Relaxed point defects in MgSiAl6As8 (P-42m)

Each is one defect in a periodic cell, named by the atoms that it adds and removes. Nearby atoms may have rearranged, and its site needn't be the most stable one. Unless it was free, the lattice is the bulk crystal's, which may come from another functional.

One As vacancy (Al72As95Mg12Si12, charge -3), loosely relaxed in r2SCAN:
191
Lattice="11.446 0 0 0 11.446 0 0 0 33.7053" pbc="T T T"
As 1.562 1.561 1.393
As 7.3 1.55 1.377
As 4.235 4.234 1.431
As 9.94 4.224 1.38
As 1.551 7.298 1.378
As 7.278 7.278 1.376
As 4.225 9.94 1.379
As 9.943 9.943 1.387
Al 2.885 0.021 2.759
Al 8.607 0.02 2.765
Al 0.022 2.884 2.759
Al 5.764 2.872 2.768
Al 8.603 5.742 2.76
Al 2.873 5.762 2.769
Al 0.021 8.606 2.765
Al 5.742 8.602 2.76
As 4.421 1.34 4.168
As 10.143 1.346 4.17
As 1.341 4.42 4.169
As 7.076 4.417 4.176
As 4.418 7.075 4.176
As 10.136 7.068 4.167
As 1.346 10.141 4.169
As 7.068 10.135 4.167
Mg 2.871 2.87 5.516
Mg 8.601 2.87 5.529
Mg 2.871 8.599 5.529
Mg 8.594 8.594 5.526
Si 0.016 0.015 5.596
Si 5.736 0.008 5.597
Si 0.009 5.736 5.597
Si 5.735 5.734 5.598
As 1.375 1.375 6.992
As 7.096 1.371 6.99
As 4.367 4.367 6.984
As 10.095 4.37 6.991
As 1.372 7.096 6.99
As 7.095 7.095 6.992
As 4.371 10.094 6.991
As 10.095 10.095 6.985
Al 2.869 0.006 8.39
Al 8.592 0.004 8.387
Al 0.007 2.868 8.391
Al 5.727 2.867 8.386
Al 2.867 5.727 8.386
Al 8.591 5.728 8.389
Al 0.005 8.592 8.387
Al 5.728 8.59 8.389
As 4.269 1.465 9.806
As 9.991 1.463 9.806
As 1.465 4.269 9.806
As 7.186 4.267 9.804
As 4.268 7.186 9.804
As 9.991 7.188 9.804
As 1.464 9.991 9.805
As 7.188 9.991 9.804
Al 0.001 0 11.185
Al 5.725 0 11.183
Al 2.863 2.862 11.25
Al 8.584 2.861 11.249
Al 0.001 5.724 11.183
Al 5.723 5.722 11.185
Al 2.862 8.584 11.249
Al 8.585 8.585 11.249
As 1.421 1.421 12.627
As 7.143 1.419 12.627
As 4.302 4.301 12.629
As 10.025 4.302 12.626
As 1.42 7.142 12.627
As 7.143 7.143 12.627
As 4.303 10.025 12.626
As 10.024 10.024 12.628
Al 5.718 2.856 14.043
Al 11.443 2.859 14.042
Al 2.856 5.718 14.043
Al 8.582 5.719 14.042
Al 5.72 8.581 14.042
Al 11.442 8.579 14.042
Al 2.859 11.442 14.042
Al 8.58 11.441 14.042
As 10.007 1.429 15.446
As 7.152 4.285 15.447
As 4.286 7.151 15.447
As 1.43 10.007 15.446
As 4.284 1.427 15.453
As 1.428 4.284 15.453
As 10.008 7.151 15.452
As 7.152 10.007 15.453
Al 2.849 2.849 16.876
Al 8.576 2.853 16.868
Al 5.716 5.715 16.865
Al 11.437 5.714 16.872
Al 2.853 8.575 16.867
Al 8.578 8.578 16.875
Al 5.715 11.437 16.873
Al 11.438 11.437 16.861
As 1.415 1.413 18.274
As 7.149 1.424 18.272
As 4.283 4.282 18.268
As 10.004 4.276 18.273
As 1.424 7.148 18.273
As 7.144 7.145 18.271
As 4.276 10.002 18.272
As 10.01 10.01 18.272
Al 5.709 2.848 19.694
Al 11.426 2.839 19.702
Al 2.849 5.708 19.694
Al 8.567 5.704 19.694
Al 5.704 8.567 19.694
Al 11.435 8.575 19.699
Al 2.84 11.425 19.702
Al 8.576 11.435 19.699
As 4.28 1.407 21.083
As 10.001 1.407 21.114
As 1.408 4.281 21.083
As 7.124 4.287 21.099
As 4.288 7.122 21.1
As 10.009 7.127 21.081
As 1.407 10 21.115
As 7.128 10.007 21.081
Al 2.841 2.841 22.494
Al 8.542 2.841 22.517
Al 11.425 5.697 22.533
Al 2.843 8.543 22.517
Al 8.562 8.56 22.479
Al 5.698 11.424 22.532
Al 5.701 5.699 22.568
Al 11.427 11.427 22.573
As 1.444 1.443 23.917
As 7.098 1.44 23.925
As 4.241 4.243 23.93
As 9.961 4.271 23.903
As 1.442 7.099 23.924
As 7.161 7.16 23.919
As 4.273 9.961 23.904
As 9.954 9.952 23.902
Al 11.401 2.857 25.335
Al 11.428 8.531 25.312
Al 2.858 11.401 25.336
Al 8.533 11.426 25.311
Al 5.633 2.819 25.407
Al 2.818 5.634 25.408
Al 8.555 5.706 25.358
Al 5.707 8.554 25.358
As 10.035 1.332 26.633
As 1.332 10.034 26.633
As 7.063 4.318 26.734
As 4.319 7.063 26.734
As 10.062 7.067 26.741
As 7.065 10.064 26.741
As 4.209 1.38 26.837
As 1.382 4.206 26.837
Si 0.287 0.286 28.007
Si 5.66 5.66 28.106
Si 11.442 5.68 28.107
Si 5.679 11.442 28.111
Mg 8.652 2.855 28.173
Mg 2.853 8.65 28.173
Mg 8.666 8.668 28.238
Mg 2.228 2.231 28.553
As 10.317 10.316 29.445
As 7.052 1.334 29.508
As 4.267 4.268 29.456
As 1.333 7.05 29.508
As 7.031 7.031 29.494
As 10.19 4.361 29.585
As 4.358 10.187 29.586
Al 2.697 0.338 30.73
Al 0.339 2.698 30.731
Al 8.676 0.044 30.848
Al 0.046 8.676 30.848
Al 5.707 2.878 30.893
Al 2.878 5.708 30.895
Al 8.614 5.729 30.852
Al 5.73 8.614 30.851
As 10.021 1.58 32.205
As 9.949 7.303 32.225
As 7.304 9.948 32.226
As 1.583 10.021 32.206
As 4.229 1.547 32.336
As 1.547 4.23 32.337
As 7.275 4.219 32.264
As 4.221 7.276 32.264
Mg 0.026 0.025 33.647
Si 8.648 2.874 33.627
Si 2.874 8.646 33.627
Si 8.614 8.613 33.646
Mg 5.773 0.01 33.653
Si 2.918 2.918 33.697
Mg 5.743 5.743 33.66
Mg 0.01 5.772 33.655

One As vacancy (Al72As95Mg12Si12, charge +1), loosely relaxed in r2SCAN:
191
Lattice="11.446 0 0 0 11.446 0 0 0 33.7053" pbc="T T T"
Mg 0.008 0.007 0.021
Si 2.843 2.843 0.035
Si 8.568 2.88 -0.001
Mg 5.723 5.723 -0.003
Si 2.88 8.568 -0.001
As 1.52 1.52 1.429
As 7.247 1.526 1.392
As 4.192 4.192 1.398
As 9.921 4.209 1.385
As 1.527 7.246 1.392
As 7.255 7.256 1.384
As 4.209 9.921 1.385
As 9.914 9.913 1.385
Al 5.721 2.858 2.801
Al 11.433 2.874 2.808
Al 2.858 5.72 2.802
Al 8.584 5.733 2.792
Al 5.733 8.584 2.793
Al 11.441 8.585 2.793
Al 2.874 11.432 2.808
Al 8.585 11.44 2.793
As 4.405 1.318 4.179
As 10.118 1.322 4.173
As 1.319 4.404 4.18
As 7.047 4.401 4.167
As 4.402 7.047 4.167
As 10.123 7.048 4.174
As 1.322 10.118 4.173
As 7.047 10.123 4.174
Mg 2.862 2.861 5.544
Mg 8.582 2.863 5.547
Mg 2.863 8.581 5.547
Mg 8.585 8.585 5.547
Si 5.724 5.723 5.618
Si 11.444 5.728 5.626
Si 5.728 11.444 5.627
Si 11.444 11.444 5.621
As 1.363 1.362 6.986
As 7.087 1.364 6.993
As 4.361 4.36 6.986
As 10.082 4.36 6.991
As 1.364 7.087 6.994
As 7.086 7.086 6.988
As 4.36 10.081 6.991
As 10.083 10.083 6.991
Al 2.862 0 8.402
Al 8.586 0.001 8.404
Al 0 2.861 8.402
Al 5.723 2.863 8.403
Al 2.864 5.722 8.403
Al 8.583 5.723 8.403
Al 0.001 8.586 8.404
Al 5.724 8.583 8.403
As 4.263 1.461 9.804
As 9.988 1.46 9.806
As 1.461 4.263 9.804
As 7.183 4.263 9.806
As 4.264 7.183 9.806
As 9.987 7.183 9.804
As 1.461 9.987 9.806
As 7.184 9.986 9.804
Al 0.002 0.001 11.19
Al 5.724 0 11.188
Al 0.002 5.723 11.188
Al 5.724 5.723 11.19
Al 2.862 2.862 11.253
Al 8.585 2.861 11.255
Al 2.863 8.585 11.255
Al 8.586 8.585 11.253
As 1.423 1.421 12.627
As 7.143 1.421 12.628
As 4.303 4.302 12.627
As 10.027 4.303 12.626
As 1.422 7.143 12.628
As 7.145 7.145 12.626
As 4.305 10.026 12.627
As 10.026 10.026 12.627
Al 2.863 0 14.04
Al 8.586 0.001 14.041
Al 0.002 2.863 14.039
Al 5.723 2.862 14.042
Al 2.862 5.721 14.041
Al 8.586 5.725 14.04
Al 0.001 8.585 14.04
Al 5.725 8.585 14.04
As 4.29 1.433 15.45
As 10.016 1.434 15.447
As 7.158 4.292 15.447
As 4.292 7.156 15.446
As 10.013 7.157 15.45
As 1.435 10.013 15.447
As 7.159 10.013 15.449
As 1.434 4.288 15.451
Al 0.005 0.003 16.858
Al 5.725 0 16.858
Al 2.861 2.859 16.864
Al 8.586 2.862 16.857
Al 0.002 5.724 16.859
Al 5.723 5.723 16.858
Al 2.864 8.585 16.857
Al 8.586 8.586 16.864
As 1.432 1.432 18.28
As 7.159 1.433 18.267
As 4.292 4.291 18.269
As 10.014 4.292 18.268
As 1.435 7.158 18.267
As 7.155 7.153 18.271
As 4.293 10.013 18.269
As 10.019 10.018 18.268
Al 8.59 0.004 19.676
Al 5.726 2.862 19.674
Al 11.439 2.865 19.684
Al 2.864 5.727 19.675
Al 8.586 5.721 19.679
Al 0.006 8.589 19.676
Al 5.723 8.584 19.678
Al 2.865 11.439 19.683
As 4.312 1.418 21.086
As 10.018 1.424 21.101
As 1.419 4.311 21.085
As 7.143 4.3 21.093
As 4.301 7.143 21.094
As 10.03 7.148 21.082
As 1.426 10.018 21.102
As 7.148 10.029 21.083
Al 2.86 2.859 22.445
Al 0.005 0.005 22.527
Al 5.736 0 22.524
Al 8.571 2.861 22.483
Al 0 5.734 22.522
Al 5.723 5.722 22.524
Al 2.86 8.568 22.483
Al 8.588 8.587 22.452
As 1.468 1.466 23.895
As 7.168 1.454 23.944
As 4.258 4.258 23.893
As 9.981 4.288 23.898
As 1.453 7.166 23.944
As 7.184 7.186 23.898
As 4.287 9.98 23.896
As 9.988 9.988 23.897
Al 5.677 2.859 25.325
Al 11.434 2.878 25.281
Al 2.859 5.677 25.325
Al 8.579 5.735 25.305
Al 5.734 8.58 25.306
Al 11.444 8.612 25.319
Al 2.879 11.432 25.281
Al 8.612 11.444 25.319
As 10.125 1.378 26.696
As 7.075 4.349 26.689
As 4.35 7.074 26.69
As 10.077 7.104 26.722
As 1.378 10.124 26.696
As 7.106 10.075 26.723
As 4.29 1.374 26.765
As 1.373 4.291 26.764
Si 5.732 0.013 28.049
Si 5.666 5.664 28.039
Si 0.256 0.256 28.104
Mg 8.567 2.82 28.094
Si 0.014 5.731 28.051
Mg 2.821 8.567 28.094
Mg 8.647 8.646 28.212
Mg 2.479 2.48 28.3
As 4.282 4.281 29.433
As 7.042 1.317 29.513
As 10.073 4.419 29.452
As 1.318 7.042 29.514
As 7.01 7.01 29.469
As 4.421 10.073 29.452
As 10.281 10.281 29.476
Al 5.731 2.897 30.844
Al 2.897 5.731 30.844
Al 11.444 8.622 30.846
Al 8.622 11.444 30.847
Al 8.549 5.744 30.883
Al 5.744 8.549 30.884
Al 11.225 3.148 31.113
Al 3.148 11.223 31.114
As 9.919 7.275 32.234
As 7.275 9.919 32.235
As 9.913 1.515 32.303
As 4.201 1.578 32.273
As 1.579 4.201 32.273
As 7.245 4.204 32.273
As 4.204 7.244 32.274
As 1.515 9.913 32.303
Mg 11.431 5.753 33.674
Si 8.586 8.585 33.674
Mg 5.753 11.431 33.674

One As vacancy (Al72As95Mg12Si12, charge -1), loosely relaxed in r2SCAN:
191
Lattice="11.446 0 0 0 11.446 0 0 0 33.7053" pbc="T T T"
Mg 0.006 0.006 0.036
Si 2.938 2.938 0.052
As 7.291 1.543 1.369
As 1.568 1.568 1.409
As 9.939 4.221 1.38
As 1.544 7.291 1.368
As 7.269 7.268 1.369
As 4.222 9.938 1.381
As 9.906 9.906 1.391
As 4.258 4.257 1.454
Al 2.887 0.018 2.776
Al 8.595 0.009 2.771
Al 0.019 2.888 2.776
Al 5.776 2.875 2.786
Al 8.598 5.741 2.767
Al 2.876 5.775 2.786
Al 0.009 8.594 2.77
Al 5.742 8.597 2.767
As 4.43 1.338 4.168
As 10.136 1.336 4.16
As 1.339 4.429 4.168
As 7.08 4.419 4.185
As 4.419 7.08 4.184
As 10.135 7.059 4.168
As 1.336 10.136 4.16
As 7.059 10.135 4.169
Mg 2.874 2.873 5.513
Mg 8.603 2.864 5.535
Mg 2.865 8.602 5.535
Mg 8.593 8.593 5.525
Si 0.011 0.01 5.597
Si 5.734 0.006 5.608
Si 0.006 5.734 5.607
Si 5.735 5.735 5.607
As 1.374 1.374 6.978
As 7.096 1.369 6.988
As 4.367 4.367 6.981
As 10.094 4.366 6.991
As 1.37 7.096 6.988
As 7.096 7.096 6.99
As 4.366 10.094 6.991
As 10.092 10.092 6.98
Al 2.865 0.009 8.389
Al 8.592 0.002 8.388
Al 0.009 2.865 8.389
Al 5.727 2.866 8.386
Al 2.866 5.726 8.386
Al 8.59 5.726 8.39
Al 0.002 8.591 8.388
Al 5.726 8.589 8.39
As 4.267 1.465 9.802
As 9.992 1.462 9.801
As 1.465 4.267 9.802
As 7.185 4.266 9.802
As 4.266 7.185 9.802
As 9.99 7.186 9.802
As 1.462 9.991 9.801
As 7.187 9.99 9.802
Al 0 0 11.183
Al 5.723 0 11.18
Al 2.863 2.862 11.248
Al 8.585 2.861 11.245
Al 0.001 5.723 11.181
Al 5.723 5.723 11.182
Al 2.861 8.585 11.245
Al 8.584 8.584 11.246
As 1.421 1.421 12.625
As 7.142 1.42 12.624
As 4.302 4.302 12.627
As 10.025 4.302 12.624
As 1.42 7.142 12.624
As 7.143 7.143 12.625
As 4.303 10.025 12.624
As 10.024 10.024 12.625
Al 5.719 2.857 14.041
Al 11.443 2.859 14.039
Al 2.858 5.719 14.041
Al 8.583 5.721 14.04
Al 5.721 8.582 14.04
Al 11.442 8.579 14.04
Al 2.86 11.443 14.039
Al 8.58 11.442 14.04
As 10.009 1.429 15.444
As 7.154 4.285 15.446
As 4.286 7.153 15.446
As 1.43 10.008 15.444
As 4.285 1.428 15.451
As 1.429 4.284 15.451
As 10.01 7.151 15.451
As 7.152 10.009 15.451
Al 2.851 2.85 16.872
Al 8.579 2.854 16.864
Al 5.717 5.716 16.86
Al 11.44 5.715 16.868
Al 2.855 8.578 16.864
Al 8.578 8.578 16.869
Al 5.715 11.439 16.868
Al 11.44 11.439 16.858
As 1.418 1.416 18.276
As 7.15 1.426 18.271
As 4.285 4.284 18.266
As 10.006 4.279 18.273
As 1.426 7.15 18.271
As 7.145 7.145 18.271
As 4.28 10.005 18.273
As 10.011 10.01 18.268
Al 11.428 2.842 19.698
Al 5.711 2.851 19.687
Al 2.852 5.71 19.686
Al 8.571 5.707 19.689
Al 5.707 8.57 19.69
Al 11.437 8.577 19.69
Al 2.842 11.427 19.698
Al 8.578 11.436 19.69
As 4.286 1.41 21.083
As 10.003 1.406 21.113
As 1.411 4.286 21.083
As 7.127 4.288 21.096
As 4.289 7.125 21.096
As 10.012 7.133 21.08
As 1.406 10.002 21.114
As 7.134 10.011 21.08
Al 2.85 2.849 22.479
Al 8.546 2.842 22.503
Al 11.428 5.705 22.521
Al 2.843 8.545 22.503
Al 8.562 8.561 22.472
Al 5.705 11.428 22.521
Al 5.71 5.708 22.552
Al 11.424 11.424 22.565
As 1.449 1.447 23.901
As 7.114 1.437 23.927
As 4.253 4.253 23.92
As 9.958 4.28 23.892
As 1.437 7.113 23.927
As 7.165 7.164 23.924
As 9.949 9.948 23.914
As 4.281 9.957 23.892
Al 11.404 2.866 25.291
Al 11.412 8.522 25.318
Al 2.868 11.403 25.292
Al 8.523 11.411 25.318
Al 5.66 2.84 25.375
Al 2.841 5.66 25.375
Al 8.559 5.707 25.35
Al 5.708 8.558 25.35
As 10.03 1.357 26.607
As 1.357 10.029 26.607
As 7.073 4.323 26.742
As 4.325 7.072 26.742
As 4.239 1.38 26.782
As 1.38 4.238 26.781
As 10.061 7.044 26.772
As 7.045 10.061 26.772
Si 0.257 0.258 27.908
Si 5.659 0.023 28.109
Si 0.024 5.659 28.108
Si 5.657 5.656 28.097
Mg 8.656 2.85 28.169
Mg 8.646 8.646 28.243
Mg 2.85 8.655 28.168
Mg 2.325 2.325 28.366
As 4.252 4.253 29.447
As 10.319 10.319 29.417
As 7.05 1.337 29.507
As 7.011 7.01 29.518
As 1.337 7.05 29.507
As 10.311 4.236 29.596
As 4.236 10.31 29.596
Al 8.672 0.027 30.829
Al 0.028 8.672 30.829
Al 5.717 2.886 30.878
Al 2.886 5.717 30.878
Al 8.659 5.663 30.854
Al 5.664 8.657 30.854
Al 2.598 0.417 30.975
Al 0.418 2.596 30.975
As 9.948 7.29 32.204
As 7.291 9.947 32.204
As 9.998 1.519 32.263
As 7.28 4.208 32.264
As 4.209 7.28 32.265
As 1.519 9.999 32.263
As 4.245 1.589 32.366
As 1.589 4.244 32.365
Si 8.638 2.874 33.648
Si 2.875 8.639 33.648
Si 8.592 8.591 33.628
Mg 5.748 5.747 33.654
Mg 11.438 5.773 33.659
Mg 5.774 11.437 33.659

One As vacancy (Al72As95Mg12Si12, charge -2, atomic moments summing to 0.4 μB), loosely relaxed in r2SCAN:
191
Lattice="11.446 0 0 0 11.446 0 0 0 33.7053" pbc="T T T"
Si 2.925 2.924 0.004
As 1.566 1.565 1.395
As 7.304 1.553 1.366
As 4.242 4.242 1.433
As 9.943 4.227 1.375
As 1.554 7.303 1.366
As 7.278 7.278 1.369
As 4.227 9.943 1.375
As 9.933 9.932 1.383
Al 2.889 0.023 2.758
Al 8.607 0.02 2.76
Al 0.024 2.888 2.758
Al 5.773 2.878 2.765
Al 8.604 5.745 2.755
Al 2.879 5.772 2.765
Al 0.021 8.607 2.76
Al 5.746 8.604 2.756
As 4.43 1.343 4.162
As 10.143 1.346 4.163
As 1.343 4.429 4.162
As 7.081 4.421 4.174
As 4.422 7.081 4.174
As 10.14 7.067 4.163
As 1.346 10.143 4.163
As 7.068 10.139 4.163
Mg 2.877 2.876 5.506
Mg 8.603 2.87 5.526
Mg 2.871 8.602 5.526
Mg 8.596 8.595 5.519
Si 0.016 0.015 5.592
Si 5.738 0.01 5.595
Si 0.011 5.738 5.596
Si 5.736 5.735 5.594
As 1.378 1.378 6.982
As 7.099 1.372 6.989
As 4.37 4.37 6.983
As 10.096 4.371 6.989
As 1.373 7.098 6.989
As 7.097 7.096 6.988
As 4.372 10.096 6.988
As 10.095 10.095 6.983
Al 2.869 0.01 8.385
Al 8.594 0.005 8.386
Al 0.01 2.868 8.385
Al 5.729 2.868 8.384
Al 2.869 5.728 8.384
Al 8.592 5.729 8.386
Al 0.006 8.593 8.385
Al 5.729 8.591 8.385
As 4.27 1.466 9.804
As 9.994 1.465 9.803
As 1.466 4.269 9.804
As 7.187 4.269 9.803
As 4.269 7.187 9.803
As 9.992 7.188 9.803
As 1.466 9.994 9.803
As 7.188 9.992 9.803
Al 0.001 0.001 11.182
Al 5.725 0.001 11.18
Al 2.863 2.863 11.247
Al 8.585 2.862 11.245
Al 0.002 5.725 11.181
Al 5.724 5.723 11.182
Al 2.862 8.585 11.245
Al 8.586 8.586 11.245
As 1.421 1.421 12.627
As 7.143 1.42 12.628
As 4.302 4.301 12.629
As 10.025 4.303 12.626
As 1.421 7.143 12.628
As 7.144 7.144 12.626
As 4.304 10.025 12.626
As 10.025 10.025 12.628
Al 5.719 2.856 14.045
Al 11.443 2.859 14.042
Al 2.857 5.717 14.044
Al 8.582 5.72 14.042
Al 5.72 8.581 14.043
Al 11.441 8.579 14.043
Al 2.859 11.442 14.042
Al 8.579 11.441 14.043
As 10.008 1.428 15.447
As 7.153 4.285 15.45
As 4.285 7.152 15.449
As 1.429 10.007 15.447
As 4.283 1.428 15.455
As 1.428 4.283 15.455
As 10.008 7.15 15.455
As 7.151 10.007 15.455
Al 2.849 2.849 16.88
Al 8.575 2.851 16.87
Al 5.714 5.714 16.867
Al 11.438 5.713 16.875
Al 2.852 8.575 16.87
Al 8.576 8.575 16.877
Al 5.714 11.437 16.875
Al 11.437 11.436 16.865
As 1.413 1.414 18.279
As 7.147 1.423 18.277
As 4.282 4.282 18.273
As 10.002 4.276 18.275
As 1.424 7.147 18.276
As 7.143 7.142 18.275
As 4.277 10.002 18.276
As 10.008 10.007 18.275
Al 5.706 2.847 19.699
Al 11.422 2.838 19.707
Al 2.847 5.707 19.699
Al 8.567 5.703 19.699
Al 5.704 8.566 19.699
Al 11.434 8.573 19.702
Al 2.838 11.422 19.706
Al 8.574 11.433 19.702
As 4.279 1.405 21.088
As 9.998 1.404 21.119
As 1.406 4.278 21.088
As 7.122 4.286 21.103
As 4.286 7.122 21.103
As 10.007 7.127 21.086
As 1.406 9.997 21.119
As 7.128 10.007 21.086
Al 2.842 2.841 22.497
Al 8.539 2.839 22.52
Al 11.424 5.696 22.534
Al 2.839 8.538 22.52
Al 8.558 8.557 22.483
Al 5.697 11.423 22.535
Al 5.7 5.699 22.569
Al 11.425 11.424 22.575
As 1.443 1.441 23.917
As 7.099 1.438 23.932
As 4.243 4.242 23.933
As 9.957 4.271 23.903
As 1.437 7.097 23.932
As 7.158 7.158 23.925
As 4.271 9.957 23.903
As 9.95 9.95 23.908
Al 11.401 2.859 25.325
Al 11.417 8.523 25.315
Al 2.86 11.4 25.326
Al 8.523 11.416 25.316
Al 5.635 2.822 25.406
Al 2.823 5.634 25.406
Al 8.553 5.702 25.358
Al 5.703 8.553 25.359
As 10.022 1.342 26.62
As 1.342 10.022 26.621
As 7.063 4.318 26.739
As 4.319 7.062 26.739
As 4.207 1.38 26.83
As 1.38 4.208 26.83
As 10.061 7.054 26.752
As 7.055 10.059 26.752
Si 0.261 0.261 27.951
Si 5.672 0.005 28.11
Si 0.005 5.672 28.111
Si 5.657 5.657 28.107
Mg 8.648 2.853 28.175
Mg 2.855 8.649 28.175
Mg 8.658 8.657 28.238
Mg 2.23 2.231 28.507
As 10.314 10.313 29.431
As 7.05 1.333 29.509
As 4.261 4.26 29.451
As 7.025 7.024 29.502
As 1.335 7.05 29.509
As 10.227 4.32 29.589
As 4.322 10.227 29.59
Al 8.677 0.04 30.839
Al 2.684 0.366 30.809
Al 0.367 2.683 30.809
Al 8.63 5.71 30.847
Al 5.71 8.629 30.848
Al 0.041 8.676 30.839
Al 5.713 2.885 30.886
Al 2.886 5.713 30.886
As 10.02 1.56 32.22
As 9.95 7.301 32.215
As 7.302 9.95 32.215
As 1.561 10.019 32.22
As 4.242 1.564 32.345
As 1.565 4.241 32.345
As 7.279 4.22 32.262
As 4.22 7.278 32.263
Si 8.651 2.879 33.624
Si 8.61 8.609 33.635
Si 2.879 8.651 33.625
Mg 0.022 0.021 33.674
Mg 5.778 0.007 33.652
Mg 5.747 5.746 33.656
Mg 0.007 5.777 33.653

One Mg vacancy (Al72As96Mg11Si12, charge -2), relaxed in r2SCAN:
191
Lattice="11.446 0 0 0 11.446 0 0 0 33.7053" pbc="T T T"
Mg 0.01 0.009 0.047
Mg 5.72 0.003 0.044
Mg 0.003 5.72 0.044
Mg 5.714 5.713 0.047
Si 8.585 8.584 0.037
Si 2.862 2.861 0.059
Si 8.585 2.861 0.063
Si 2.862 8.584 0.063
As 1.527 1.527 1.448
As 4.196 4.196 1.448
As 7.248 7.248 1.428
As 9.922 9.921 1.429
As 7.228 1.536 1.452
As 9.942 4.187 1.452
As 1.537 7.227 1.452
As 4.187 9.941 1.452
Al 8.584 0.01 2.831
Al 8.586 5.714 2.831
Al 0.01 8.583 2.831
Al 5.714 8.586 2.831
Al 2.908 0.069 2.904
Al 5.654 2.815 2.904
Al 0.07 2.907 2.904
Al 2.816 5.654 2.904
As 10.143 1.316 4.193
As 7.028 4.406 4.193
As 4.407 7.027 4.194
As 10.142 7.028 4.195
As 1.316 10.143 4.194
As 7.028 10.142 4.196
As 4.241 1.482 4.382
As 1.483 4.24 4.383
Mg 8.586 2.861 5.541
Mg 2.862 8.585 5.541
Mg 8.585 8.584 5.53
Si 5.667 0.057 5.585
Si 0.058 5.666 5.585
Si 0.043 0.043 5.673
Si 5.681 5.681 5.671
As 1.499 1.498 6.807
As 4.226 4.226 6.807
As 7.071 1.369 6.99
As 10.1 4.354 6.99
As 1.369 7.07 6.99
As 7.089 7.088 6.987
As 4.355 10.099 6.99
As 10.081 10.08 6.986
Al 2.806 0.065 8.303
Al 0.065 2.805 8.303
Al 5.659 2.917 8.303
Al 2.917 5.658 8.304
Al 8.581 0.006 8.367
Al 8.59 5.717 8.368
Al 0.007 8.58 8.368
Al 5.718 8.59 8.368
As 4.256 1.468 9.762
As 10.002 1.466 9.771
As 1.467 4.255 9.762
As 7.168 4.258 9.77
As 4.259 7.167 9.77
As 9.989 7.181 9.794
As 1.466 10.002 9.77
As 7.181 9.99 9.793
Al 0 0 11.138
Al 5.708 0.015 11.131
Al 0.016 5.708 11.131
Al 5.724 5.723 11.138
Al 2.862 2.862 11.199
Al 8.585 2.862 11.193
Al 2.862 8.585 11.193
Al 8.585 8.585 11.22
As 1.42 1.42 12.603
As 7.142 1.422 12.597
As 4.303 4.303 12.603
As 10.028 4.301 12.597
As 1.422 7.143 12.597
As 7.141 7.141 12.609
As 4.301 10.027 12.597
As 10.029 10.029 12.609
Al 2.861 -0.001 14
Al 8.582 0.004 14.001
Al -0.001 2.86 14
Al 5.725 2.863 14
Al 2.863 5.725 14
Al 8.588 5.719 14.001
Al 0.004 8.582 14.001
Al 5.72 8.588 14.001
As 4.293 1.431 15.425
As 10.013 1.433 15.429
As 1.431 4.292 15.425
As 7.157 4.291 15.429
As 4.291 7.157 15.429
As 10.016 7.153 15.427
As 1.433 10.013 15.429
As 7.153 10.016 15.428
Al 0 0 16.831
Al 5.722 0.001 16.833
Al 2.862 2.862 16.826
Al 8.585 2.862 16.831
Al 0.002 5.722 16.833
Al 5.724 5.724 16.831
Al 2.862 8.585 16.831
Al 8.585 8.585 16.827
As 1.434 1.434 18.25
As 4.29 4.29 18.249
As 7.156 1.433 18.252
As 10.014 4.29 18.252
As 1.434 7.156 18.252
As 7.157 7.157 18.25
As 4.29 10.014 18.252
As 10.013 10.013 18.25
Al 2.861 0.001 19.658
Al 8.585 0 19.659
Al 0.001 2.861 19.658
Al 5.722 2.862 19.659
Al 2.862 5.722 19.658
Al 8.585 5.724 19.659
Al 0 8.585 19.659
Al 5.724 8.585 19.659
As 4.302 1.421 21.074
As 10.026 1.42 21.074
As 1.421 4.302 21.074
As 7.143 4.303 21.073
As 4.303 7.143 21.073
As 10.026 7.144 21.074
As 1.421 10.026 21.074
As 7.144 10.026 21.074
Al 0 0 22.518
Al 5.723 0 22.518
Al 2.862 2.862 22.455
Al 8.585 2.862 22.455
Al 0 5.723 22.518
Al 5.723 5.723 22.518
Al 2.862 8.584 22.456
Al 8.585 8.585 22.456
As 1.458 1.458 23.896
As 7.181 1.458 23.897
As 4.265 4.265 23.896
As 9.989 4.265 23.897
As 1.458 7.181 23.897
As 7.181 7.181 23.896
As 4.265 9.988 23.897
As 9.988 9.988 23.896
Al 2.862 0.001 25.315
Al 8.584 -0.001 25.315
Al 0.001 2.862 25.315
Al 5.722 2.861 25.315
Al 2.862 5.722 25.315
Al 8.585 5.723 25.315
Al 0 8.584 25.315
Al 5.723 8.585 25.315
As 4.358 1.365 26.715
As 10.083 1.364 26.712
As 1.366 4.357 26.715
As 7.087 4.359 26.712
As 4.359 7.086 26.712
As 10.082 7.087 26.713
As 1.364 10.082 26.712
As 7.087 10.082 26.713
Si 0 0 28.102
Si 5.723 0.001 28.103
Si 0.001 5.722 28.103
Si 5.723 5.723 28.102
Mg 2.862 2.861 28.187
Mg 8.585 2.861 28.177
Mg 2.862 8.584 28.177
Mg 8.585 8.584 28.181
As 1.323 1.323 29.535
As 7.049 1.327 29.53
As 4.4 4.399 29.534
As 10.121 4.396 29.53
As 1.327 7.048 29.53
As 7.048 7.047 29.533
As 4.397 10.12 29.53
As 10.122 10.121 29.532
Al 8.586 0.004 30.938
Al -0.001 2.862 30.941
Al 5.724 2.861 30.941
Al 2.861 5.724 30.941
Al 8.584 5.719 30.938
Al 0.004 8.585 30.938
Al 5.719 8.583 30.938
Al 2.862 11.445 30.941
As 4.188 1.535 32.315
As 9.912 1.533 32.321
As 1.536 4.188 32.315
As 7.258 4.189 32.321
As 4.19 7.257 32.321
As 9.917 7.252 32.312
As 1.533 9.911 32.321
As 7.253 9.916 32.312
